Relaxed surfaces of Cs2NaAlP2 (Ibam)

Miller indices refer to the conventional cell with roughly a = 6.8 Å, b = 16.6 Å, c = 6.4 Å. A slab's termination, or an adsorbate's site, needn't be the most stable one. Unless it was free, the lattice is the bulk crystal's, which may come from another functional.

A (100) slab (8 Al, 16 Cs, 8 Na and 16 P atoms), relaxed in r2SCAN+rVV10:
48
Lattice="6.3595 0 0 0 15.9932 0 0 0 29.7687" pbc="T T F"
Na 1.59 0 8.393
Al 4.77 7.997 8.967
Cs 2.858 4.895 9.087
Cs 0.322 11.098 9.087
P 6.08 6.344 9.506
P 3.459 9.649 9.506
Cs 6.145 2.676 9.661
Cs 3.394 13.317 9.661
P 3.141 1.286 10.227
P 0.039 14.707 10.227
Na 1.59 7.997 11.279
Al 4.77 0 11.537
Al 1.59 0 11.577
Na 4.77 7.997 11.763
P 6.34 1.304 12.86
P 3.199 14.689 12.86
Cs 6.343 5.173 13.034
Cs 3.196 10.82 13.034
Cs 3.162 2.89 13.33
Cs 0.017 13.103 13.33
P 3.146 6.7 13.563
P 0.034 9.293 13.563
Na 1.59 0 14.884
Na 4.77 0 14.884
Al 1.59 7.997 14.867
Al 4.77 7.997 14.902
P 6.326 6.7 16.206
P 3.214 9.293 16.206
Cs 6.342 2.89 16.439
Cs 3.197 13.103 16.439
Cs 3.163 5.173 16.734
Cs 0.016 10.82 16.734
P 3.161 1.304 16.909
P 0.019 14.689 16.909
Na 1.59 7.997 18.006
Al 1.59 0 18.231
Al 4.77 0 18.192
Na 4.77 7.997 18.49
P 6.32 1.286 19.542
P 3.219 14.707 19.542
Cs 2.965 2.676 20.108
Cs 0.215 13.317 20.108
P 2.901 6.344 20.263
P 0.279 9.649 20.263
Cs 6.038 4.895 20.682
Cs 3.501 11.098 20.682
Al 1.59 7.997 20.801
Na 4.77 0 21.376

A (100) slab (12 Al, 24 Cs, 12 Na and 24 P atoms), relaxed in r2SCAN+rVV10 with the first 20 atoms held:
72
Lattice="6.3595 0 0 0 15.9932 0 0 0 36.4631" pbc="T T F"
P 0 6.701 16.204
P 3.18 9.292 16.204
Cs 0 2.819 16.396
Cs 3.18 13.174 16.396
Cs 3.18 5.178 16.72
Cs 0 10.816 16.72
P 3.18 1.296 16.912
P 0 14.697 16.912
Al 1.59 0 18.232
Al 4.77 0 18.232
Na 1.59 7.997 18.232
Na 4.77 7.997 18.232
P 0 1.296 19.551
P 3.18 14.697 19.551
Cs 0 5.178 19.743
Cs 3.18 10.816 19.743
Cs 3.18 2.819 20.067
Cs 0 13.174 20.067
P 3.18 6.701 20.259
P 0 9.292 20.259
Na 1.59 0 8.38
Al 4.77 7.997 8.965
Cs 2.859 4.895 9.071
Cs 0.32 11.098 9.071
P 6.082 6.344 9.504
P 3.458 9.649 9.504
Cs 6.145 2.678 9.652
Cs 3.395 13.316 9.652
P 3.141 1.286 10.214
P 0.039 14.707 10.214
Na 1.59 7.997 11.276
Al 4.77 0 11.525
Al 1.59 0 11.564
Na 4.77 7.997 11.757
P 6.342 1.301 12.849
P 3.197 14.692 12.849
Cs 6.352 5.173 13.033
Cs 3.187 10.82 13.033
Cs 3.168 2.885 13.32
Cs 0.012 13.108 13.32
P 3.15 6.7 13.565
P 0.03 9.293 13.565
Na 1.59 0 14.881
Na 4.77 0 14.881
Al 1.59 7.997 14.875
Al 4.77 7.997 14.893
Na 1.59 0 21.582
Na 4.77 0 21.582
Al 1.59 7.997 21.57
Al 4.77 7.997 21.589
P 6.33 6.7 22.898
P 3.209 9.293 22.898
Cs 6.348 2.885 23.143
Cs 3.192 13.108 23.143
Cs 3.172 5.173 23.43
Cs 0.008 10.82 23.43
P 3.162 1.301 23.614
P 0.018 14.692 23.614
Na 1.59 7.997 24.706
Al 1.59 0 24.938
Al 4.77 0 24.899
Na 4.77 7.997 25.188
P 6.32 1.286 26.249
P 3.219 14.707 26.249
Cs 2.965 2.678 26.811
Cs 0.215 13.316 26.811
P 2.902 6.344 26.959
P 0.278 9.649 26.959
Cs 6.039 4.895 27.393
Cs 3.5 11.098 27.393
Al 1.59 7.997 27.499
Na 4.77 0 28.083
